Relaxed point defects in Sr2OCl2 (Ibam)

Each is one defect in a periodic cell, named by the atoms that it adds and removes. Nearby atoms may have rearranged, and its site needn't be the most stable one. Unless it was free, the lattice is the bulk crystal's, which may come from another functional.

Zr in place of one Sr atom (Cl20O10Sr19Zr, charge +2), loosely relaxed in r2SCAN+rVV10:
50
Lattice="0 -11.4173 0 3.4629 -5.7086 9.274 -10.3886 -5.7086 3.0913" pbc="T T T"
O 0.188 -11.243 1.41
O -3.479 -5.654 1.547
Cl -2.452 -13.018 2.919
Zr -9.119 -16.266 3.105
Cl -6.459 -15.604 3.068
Cl -9.517 -13.736 3.077
Sr -5.621 -12.637 3.09
Sr -8.242 -10.271 3.088
Sr -1.403 -10.203 3.119
Cl -4.473 -9.747 3.078
Cl -7.942 -7.252 3.101
Cl -0.863 -7.32 3.13
Sr -4.814 -6.778 3.115
Sr -2.06 -4.549 3.08
Cl 0.99 -3.982 3.114
O -6.979 -11.489 4.626
O -0.013 -11.371 4.578
O -3.469 -5.603 4.628
Cl -4.358 -13.086 6.121
Sr -1.362 -12.52 6.148
Sr -5.553 -10.313 6.132
Cl -2.512 -9.683 6.069
Cl -5.997 -7.395 6.121
Sr -4.837 -15.996 6.234
Cl -7.844 -15.449 6.247
Cl -0.825 -15.415 6.186
Sr -8.279 -12.548 6.238
Sr 1.347 -10.253 6.182
Sr -2.066 -6.748 6.158
Sr 2.149 -4.476 6.156
Sr -8.936 -18.227 6.299
Cl 1.059 -7.29 6.392
O -3.441 -17.123 7.73
O -0.007 -11.415 7.709
O -6.91 -11.405 7.772
Cl -4.392 -9.777 9.147
Sr -4.814 -18.287 9.217
Sr -5.466 -12.555 9.169
Sr -1.42 -10.331 9.235
Cl -7.819 -18.716 9.254
Sr -2.1 -16.052 9.321
Cl 0.945 -15.528 9.316
Cl -5.99 -15.417 9.309
Cl -2.537 -13.137 9.313
Sr 1.298 -12.545 9.278
Cl 2.617 -9.778 9.296
Cl -0.956 -7.442 9.306
Sr 1.969 -6.89 9.293
O -3.522 -17.209 10.843
O -6.721 -11.249 10.972

Zr in place of one Sr atom (Cl20O10Sr19Zr, atomic moments summing to 1.1 μB), loosely relaxed in r2SCAN+rVV10:
50
Lattice="0 -11.4173 0 3.4629 -5.7086 9.274 -10.3886 -5.7086 3.0913" pbc="T T T"
O 0.071 -11.365 1.401
O -3.523 -5.701 1.529
Cl -2.475 -13.059 2.972
Sr -1.307 -10.223 3.01
Zr -9.266 -16.01 3.126
Cl -6.418 -15.445 3.067
Cl -9.451 -13.227 3.099
Sr -5.548 -12.581 3.129
Sr -8.329 -10.44 3.149
Cl -4.355 -9.69 3.101
Cl -7.922 -7.616 3.084
Sr -4.968 -6.743 3.095
Sr -2.114 -4.586 3.054
Cl 0.946 -3.998 3.128
Cl -0.878 -7.307 3.181
O 0.049 -11.409 4.519
O -3.541 -5.608 4.617
O -6.894 -11.471 4.7
Sr -8.91 -18.209 6.067
Cl -4.296 -13.101 6.11
Sr -1.305 -12.548 6.061
Sr 1.385 -10.299 6.13
Cl -2.447 -9.711 6.097
Cl -5.965 -7.394 6.149
Sr -2.13 -6.767 6.142
Sr -4.874 -15.983 6.246
Cl -0.857 -15.458 6.169
Sr -5.506 -10.319 6.209
Cl -7.861 -15.401 6.289
Sr -8.257 -12.518 6.286
Cl 0.987 -7.344 6.317
Sr 2.173 -4.521 6.252
O -3.468 -17.117 7.741
O 0.027 -11.468 7.67
O -6.865 -11.414 7.83
Cl -4.347 -9.723 9.092
Cl -7.801 -18.756 9.214
Sr -1.383 -10.338 9.174
Sr -4.808 -18.274 9.3
Sr -2.118 -16.023 9.327
Cl 0.841 -15.531 9.274
Cl -5.981 -15.419 9.305
Cl -2.532 -13.114 9.251
Sr 1.327 -12.588 9.275
Cl 2.537 -9.813 9.294
Cl -0.95 -7.441 9.288
Sr 2.042 -6.902 9.269
Sr -5.454 -12.491 9.402
O -3.451 -17.181 10.862
O -6.834 -11.332 10.982

Zr in place of one Sr atom (Cl20O10Sr19Zr, charge -2), loosely relaxed in r2SCAN+rVV10:
50
Lattice="0 -11.4173 0 3.4629 -5.7086 9.274 -10.3886 -5.7086 3.0913" pbc="T T T"
O -0.124 -11.334 1.388
O -3.396 -5.933 1.492
Cl -5.642 -15.358 3.048
Cl -2.47 -13.078 2.982
Sr -1.413 -10.165 3.022
Sr -2.118 -4.665 3.027
Zr -9.78 -15.785 3.111
Cl -9.341 -13.173 3.107
Sr -5.531 -12.491 3.142
Cl -7.837 -7.659 3.081
Sr -4.901 -6.827 3.076
Cl 0.935 -3.917 3.094
Sr -8.388 -10.42 3.219
Cl -4.389 -9.714 3.169
Cl -0.774 -7.295 3.287
O 0.07 -11.33 4.48
O -3.448 -5.786 4.62
O -6.898 -11.433 4.755
Sr -8.928 -18.086 5.955
Cl -0.997 -15.399 6.049
Sr -1.296 -12.496 6
Sr -4.81 -15.988 6.092
Cl -4.289 -13.062 6.103
Sr 1.438 -10.312 6.133
Cl -2.441 -9.715 6.113
Cl -5.981 -7.388 6.112
Sr -2.064 -6.793 6.222
Cl -7.744 -15.345 6.306
Sr -5.501 -10.292 6.279
Cl 0.983 -7.373 6.333
Sr 1.988 -4.466 6.26
Sr -8.239 -12.479 6.372
O 0.078 -11.541 7.641
O -3.529 -17.105 7.719
O -6.875 -11.323 7.909
Cl -7.786 -18.718 9.088
Cl -4.238 -9.682 9.108
Cl 0.467 -15.664 9.203
Cl -2.622 -13.009 9.238
Sr 1.459 -12.781 9.199
Sr -1.237 -10.41 9.236
Sr -4.85 -18.262 9.295
Sr -2.359 -15.897 9.334
Cl 2.463 -9.816 9.285
Cl -1.1 -7.467 9.262
Sr 1.83 -6.917 9.296
Cl -5.931 -15.323 9.362
Sr -5.518 -12.352 9.57
O -3.526 -17.152 10.897
O -7.096 -11.302 11.012

Zr in place of one Sr atom (Cl20O10Sr19Zr, charge -1, atomic moments summing to 0.4 μB), relaxed in r2SCAN+rVV10:
50
Lattice="0 -11.4173 0 3.4629 -5.7086 9.274 -10.3886 -5.7086 3.0913" pbc="T T T"
O -0.12 -11.322 1.402
O -3.378 -5.955 1.503
Cl -5.597 -15.385 3.028
Cl -2.48 -13.07 2.969
Zr -9.842 -15.748 3.109
Cl -9.302 -13.134 3.14
Sr -5.56 -12.509 3.133
Sr -1.403 -10.144 3.055
Cl -4.387 -9.736 3.143
Cl -7.87 -7.553 3.07
Sr -4.882 -6.854 3.087
Sr -2.144 -4.665 3.051
Cl 0.937 -3.926 3.076
Sr -8.358 -10.362 3.214
Cl -0.748 -7.269 3.349
O 0.051 -11.344 4.491
O -3.453 -5.802 4.636
O -6.896 -11.409 4.743
Sr -8.952 -18.104 5.977
Cl -0.989 -15.401 6.015
Sr -1.313 -12.5 6.024
Sr -4.814 -16.001 6.106
Cl -4.308 -13.075 6.103
Sr 1.42 -10.311 6.124
Cl -2.443 -9.714 6.098
Cl -6 -7.389 6.1
Sr -2.07 -6.795 6.24
Sr 2.016 -4.463 6.237
Cl -7.749 -15.386 6.316
Sr -8.209 -12.5 6.336
Sr -5.498 -10.289 6.267
Cl 0.994 -7.382 6.367
O 0.083 -11.538 7.644
O -3.535 -17.111 7.732
O -6.882 -11.339 7.89
Cl -7.784 -18.705 9.075
Cl -4.23 -9.707 9.1
Cl 0.457 -15.686 9.158
Cl -2.614 -13.001 9.226
Sr 1.44 -12.788 9.192
Sr -4.839 -18.283 9.308
Sr -2.379 -15.886 9.338
Sr -1.224 -10.415 9.256
Cl 2.455 -9.792 9.294
Cl -1.099 -7.472 9.269
Sr 1.847 -6.916 9.297
Cl -5.933 -15.322 9.372
Sr -5.516 -12.367 9.527
O -3.534 -17.141 10.896
O -7.065 -11.31 10.995

Zr in place of one Sr atom (Cl20O10Sr19Zr, charge +1, atomic moments summing to 0.6 μB), loosely relaxed in r2SCAN+rVV10:
50
Lattice="0 -11.4173 0 3.4629 -5.7086 9.274 -10.3886 -5.7086 3.0913" pbc="T T T"
O 0.075 -11.245 1.418
O -3.491 -5.674 1.535
Cl -2.49 -13.033 2.941
Cl -6.393 -15.555 3.002
Cl -7.957 -7.348 3.006
Cl -9.497 -13.581 3.117
Sr -5.616 -12.626 3.116
Sr -8.279 -10.312 3.111
Sr -1.401 -10.215 3.099
Cl -4.461 -9.731 3.068
Sr -4.864 -6.768 3.107
Sr -2.08 -4.56 3.067
Cl 0.967 -3.953 3.079
Zr -9.092 -16.229 3.177
Cl -0.898 -7.324 3.155
O 0.01 -11.388 4.548
O -3.492 -5.604 4.624
O -6.964 -11.478 4.657
Cl -4.332 -13.1 6.099
Sr -1.332 -12.544 6.11
Sr 1.356 -10.262 6.146
Cl -2.5 -9.703 6.06
Cl -5.991 -7.404 6.102
Sr -8.924 -18.179 6.161
Sr -4.857 -16.001 6.235
Cl -7.845 -15.392 6.24
Cl -0.808 -15.444 6.171
Sr -5.542 -10.325 6.167
Sr -2.084 -6.759 6.15
Sr -8.31 -12.509 6.265
Cl 1.015 -7.316 6.348
Sr 2.217 -4.512 6.26
O -3.456 -17.131 7.732
O 0.007 -11.431 7.684
O -6.9 -11.414 7.795
Cl -4.38 -9.775 9.093
Cl -7.817 -18.733 9.223
Sr -4.814 -18.297 9.248
Sr -1.405 -10.336 9.209
Sr -2.112 -16.053 9.324
Cl -5.99 -15.45 9.287
Cl 0.902 -15.511 9.293
Cl -2.53 -13.137 9.255
Sr -5.479 -12.561 9.264
Sr 1.317 -12.552 9.269
Cl 2.587 -9.795 9.28
Cl -0.954 -7.439 9.29
Sr 2.023 -6.878 9.263
O -3.512 -17.206 10.854
O -6.745 -11.376 10.988

Zr in place of one Sr atom (Cl20O10Sr19Zr, charge +2), relaxed in HSE06:
50
Lattice="0 -11.4173 0 3.4629 -5.7086 9.274 -10.3886 -5.7086 3.0913" pbc="T T T"
O 0.196 -11.247 1.4
O -3.488 -5.658 1.547
Cl -2.456 -13.022 2.906
Zr -9.117 -16.274 3.103
Cl -6.488 -15.604 3.064
Cl -9.532 -13.78 3.078
Sr -5.634 -12.623 3.095
Sr -8.232 -10.264 3.085
Sr -1.4 -10.207 3.13
Cl -4.46 -9.732 3.077
Cl -0.862 -7.33 3.133
Cl -7.943 -7.231 3.099
Sr -4.813 -6.774 3.116
Sr -2.075 -4.558 3.076
Cl 0.976 -3.963 3.115
O -6.985 -11.48 4.629
O -0.008 -11.371 4.577
O -3.473 -5.606 4.628
Cl -4.345 -13.091 6.122
Sr -1.355 -12.514 6.147
Sr -5.56 -10.318 6.132
Cl -2.52 -9.675 6.056
Cl -6.008 -7.404 6.115
Sr 2.149 -4.485 6.147
Sr -4.824 -16.004 6.239
Cl -0.813 -15.408 6.185
Sr -8.276 -12.539 6.243
Sr 1.344 -10.258 6.185
Sr -2.072 -6.742 6.158
Sr -8.929 -18.218 6.308
Cl -7.825 -15.446 6.258
Cl 1.053 -7.297 6.404
O -3.438 -17.125 7.733
O -0.006 -11.415 7.706
O -6.909 -11.405 7.774
Cl -4.374 -9.775 9.13
Cl -7.809 -18.728 9.248
Sr -4.804 -18.285 9.218
Sr -5.461 -12.547 9.159
Sr -1.411 -10.338 9.231
Sr -2.106 -16.058 9.326
Cl 0.942 -15.532 9.325
Cl -5.997 -15.403 9.319
Cl -2.551 -13.145 9.312
Sr 1.29 -12.536 9.278
Cl 2.626 -9.764 9.306
Cl -0.944 -7.45 9.308
Sr 1.957 -6.891 9.286
O -3.523 -17.207 10.844
O -6.715 -11.249 10.979

Zr in place of one Sr atom (Cl20O10Sr19Zr, charge +1, atomic moments summing to 0.6 μB), relaxed in HSE06:
50
Lattice="0 -11.4173 0 3.4629 -5.7086 9.274 -10.3886 -5.7086 3.0913" pbc="T T T"
O 0.082 -11.238 1.421
O -3.495 -5.682 1.534
Cl -2.493 -13.043 2.932
Cl -6.423 -15.552 3
Cl -7.955 -7.334 3.017
Cl -9.51 -13.623 3.125
Sr -5.627 -12.613 3.118
Sr -8.275 -10.311 3.109
Sr -1.402 -10.224 3.109
Cl -4.442 -9.721 3.07
Sr -4.861 -6.766 3.106
Sr -2.095 -4.571 3.063
Cl 0.944 -3.945 3.066
Zr -9.097 -16.224 3.183
Cl -0.891 -7.336 3.155
O 0.012 -11.388 4.552
O -3.495 -5.609 4.624
O -6.968 -11.469 4.658
Cl -4.321 -13.107 6.093
Sr -1.324 -12.541 6.113
Cl -2.505 -9.696 6.054
Cl -6.009 -7.406 6.098
Sr -2.09 -6.754 6.149
Sr -8.93 -18.179 6.176
Sr -4.842 -16.009 6.241
Cl -7.835 -15.399 6.225
Cl -0.798 -15.439 6.16
Sr -5.552 -10.33 6.17
Sr 1.355 -10.275 6.152
Sr -8.3 -12.504 6.266
Cl 1.006 -7.325 6.349
Sr 2.22 -4.517 6.26
O -3.449 -17.133 7.735
O 0.011 -11.435 7.684
O -6.903 -11.41 7.798
Cl -4.363 -9.765 9.085
Cl -7.8 -18.747 9.23
Sr -4.805 -18.292 9.248
Sr -1.393 -10.342 9.205
Sr -2.115 -16.061 9.33
Cl 0.898 -15.501 9.291
Cl -6.006 -15.44 9.285
Cl -2.541 -13.145 9.252
Sr -5.482 -12.548 9.265
Sr 1.317 -12.543 9.269
Cl 2.592 -9.778 9.282
Cl -0.932 -7.445 9.29
Sr 2.028 -6.864 9.255
O -3.514 -17.202 10.854
O -6.743 -11.367 10.987

Zr in place of one Sr atom (Cl20O10Sr19Zr, atomic moments summing to 1.1 μB), relaxed in HSE06:
50
Lattice="0 -11.4173 0 3.4629 -5.7086 9.274 -10.3886 -5.7086 3.0913" pbc="T T T"
O 0.063 -11.372 1.403
O -3.52 -5.707 1.526
Cl -2.482 -13.067 2.96
Sr -1.301 -10.221 3.012
Zr -9.283 -15.999 3.132
Cl -6.465 -15.438 3.068
Cl -9.438 -13.257 3.098
Sr -5.554 -12.577 3.13
Sr -8.318 -10.437 3.145
Cl -4.339 -9.685 3.104
Cl -7.891 -7.608 3.084
Sr -4.95 -6.733 3.098
Sr -2.127 -4.602 3.056
Cl 0.927 -3.988 3.12
Cl -0.873 -7.32 3.176
O 0.047 -11.411 4.514
O -3.532 -5.618 4.624
O -6.897 -11.474 4.7
Sr -8.91 -18.204 6.067
Cl -4.279 -13.106 6.104
Sr -1.297 -12.546 6.06
Sr 1.384 -10.316 6.124
Cl -2.461 -9.713 6.101
Cl -5.975 -7.404 6.142
Sr -2.128 -6.765 6.148
Sr -4.861 -15.991 6.242
Cl -0.849 -15.448 6.162
Sr -5.519 -10.332 6.214
Cl -7.857 -15.391 6.277
Sr -8.252 -12.505 6.294
Cl 0.982 -7.357 6.326
Sr 2.171 -4.523 6.25
O -3.466 -17.12 7.74
O 0.028 -11.468 7.666
O -6.866 -11.416 7.842
Cl -4.341 -9.719 9.103
Cl -7.791 -18.774 9.22
Sr -1.369 -10.344 9.178
Sr -4.807 -18.263 9.295
Sr -2.131 -16.027 9.328
Cl 0.83 -15.522 9.276
Cl -5.997 -15.404 9.299
Cl -2.545 -13.113 9.251
Sr 1.332 -12.572 9.271
Cl 2.535 -9.782 9.301
Cl -0.927 -7.445 9.29
Sr 2.045 -6.892 9.263
Sr -5.458 -12.486 9.412
O -3.451 -17.188 10.86
O -6.843 -11.328 10.983

Zr in place of one Sr atom (Cl20O10Sr19Zr, charge -1, atomic moments summing to 0.4 μB), loosely relaxed in HSE06:
50
Lattice="0 -11.4173 0 3.4629 -5.7086 9.274 -10.3886 -5.7086 3.0913" pbc="T T T"
O -0.117 -11.31 1.389
O -3.375 -5.959 1.504
Cl -5.603 -15.377 3.033
Cl -2.489 -13.072 2.964
Sr -1.382 -10.138 3.039
Zr -9.875 -15.716 3.106
Cl -9.308 -13.148 3.143
Sr -5.572 -12.508 3.129
Cl -4.37 -9.731 3.144
Cl -7.85 -7.581 3.065
Sr -4.873 -6.844 3.092
Sr -2.147 -4.677 3.052
Cl 0.929 -3.916 3.07
Sr -8.344 -10.365 3.217
Cl -0.739 -7.277 3.365
O 0.045 -11.343 4.488
O -3.45 -5.801 4.64
O -6.889 -11.405 4.744
Sr -8.957 -18.086 5.973
Cl -0.972 -15.394 6.001
Sr -1.305 -12.495 6.025
Sr -4.817 -16.017 6.105
Cl -4.299 -13.085 6.097
Sr 1.414 -10.329 6.121
Cl -2.457 -9.714 6.083
Cl -6.012 -7.403 6.086
Sr -2.079 -6.792 6.247
Cl -7.737 -15.375 6.318
Sr -8.202 -12.496 6.329
Sr -5.508 -10.295 6.28
Sr 2.036 -4.453 6.255
Cl 0.989 -7.392 6.378
O 0.083 -11.541 7.646
O -3.54 -17.111 7.733
O -6.893 -11.34 7.895
Cl -7.768 -18.707 9.067
Cl -4.224 -9.702 9.097
Cl 0.428 -15.682 9.152
Cl -2.626 -13.014 9.229
Sr 1.428 -12.799 9.193
Sr -4.83 -18.286 9.311
Sr -2.382 -15.894 9.333
Sr -1.222 -10.429 9.261
Cl 2.466 -9.784 9.297
Cl -1.081 -7.497 9.268
Sr 1.844 -6.9 9.298
Cl -5.945 -15.308 9.381
Sr -5.521 -12.347 9.535
O -3.535 -17.137 10.894
O -7.066 -11.301 11.007

Zr in place of one Sr atom (Cl20O10Sr19Zr, charge -2), relaxed in HSE06:
50
Lattice="0 -11.4173 0 3.4629 -5.7086 9.274 -10.3886 -5.7086 3.0913" pbc="T T T"
O -0.158 -11.338 1.377
O -3.364 -5.962 1.503
Cl -2.507 -13.104 2.973
Sr -1.412 -10.131 2.985
Sr -2.115 -4.68 3.034
Cl 0.931 -3.869 3.048
Zr -9.884 -15.714 3.091
Cl -5.659 -15.389 3.053
Cl -9.353 -13.12 3.132
Cl -7.815 -7.59 3.069
Sr -4.854 -6.845 3.087
Sr -5.557 -12.509 3.151
Sr -8.348 -10.375 3.233
Cl -4.387 -9.726 3.165
Cl -0.747 -7.254 3.388
O 0.057 -11.304 4.461
O -3.441 -5.783 4.635
O -6.889 -11.421 4.765
Sr -8.951 -18.036 5.93
Cl -0.991 -15.371 6.032
Sr -1.297 -12.469 5.964
Cl -5.986 -7.409 6.048
Sr -4.807 -16.017 6.109
Cl -4.276 -13.088 6.085
Sr 1.433 -10.331 6.116
Cl -2.456 -9.693 6.092
Sr -2.066 -6.784 6.242
Cl -7.71 -15.329 6.337
Sr -5.497 -10.301 6.292
Sr 2.011 -4.443 6.295
Sr -8.228 -12.458 6.387
Cl 0.974 -7.416 6.371
O 0.088 -11.568 7.617
O -3.546 -17.128 7.738
O -6.867 -11.312 7.915
Cl -7.755 -18.674 8.967
Cl -4.185 -9.697 9.073
Cl 0.407 -15.746 9.194
Sr 1.469 -12.852 9.185
Sr -1.185 -10.457 9.235
Sr -4.842 -18.298 9.336
Sr -2.411 -15.889 9.337
Cl -2.636 -13.011 9.252
Cl 2.482 -9.827 9.288
Cl -1.1 -7.53 9.267
Sr 1.84 -6.933 9.303
Cl -5.914 -15.288 9.395
Sr -5.534 -12.312 9.597
O -3.524 -17.152 10.911
O -7.133 -11.34 11.02
